Relaxed crystal structures

AlSbO4 (P21212), relaxed in r2SCAN:
{"group": "P2_12_12", "cell": {"a": 4.951, "b": 4.46, "c": 5.468}, "sites": [["Al", "2a", 0, 0, 0.9218], ["Sb", "2b", 0, 0.5, 0.3908], ["O", "4c", 0.1782, 0.2685, 0.1299], ["O", "4c", 0.3396, 0.7317, 0.3597]]}

AlSbO4 (Pnc2), relaxed in r2SCAN:
{"group": "Pnc2", "cell": {"a": 4.881, "b": 4.489, "c": 5.517}, "sites": [["Al", "2a", 0, 0, 0.177], ["Sb", "2b", 0.5, 0, 0.8556], ["O", "4c", 0.1667, 0.2659, 0.4035], ["O", "4c", 0.3202, 0.7258, 0.6297]]}

SbBO4 (Cmcm), relaxed in r2SCAN:
{"group": "Cmcm", "cell": {"a": 5.113, "b": 7.413, "c": 6.31}, "sites": [["Sb", "4a", 0, 0, 0], ["B", "4c", 0, 0.3431, 0.25], ["O", "8f", 0, 0.2526, 0.0534], ["O", "8g", 0.2463, 0.4665, 0.25]]}
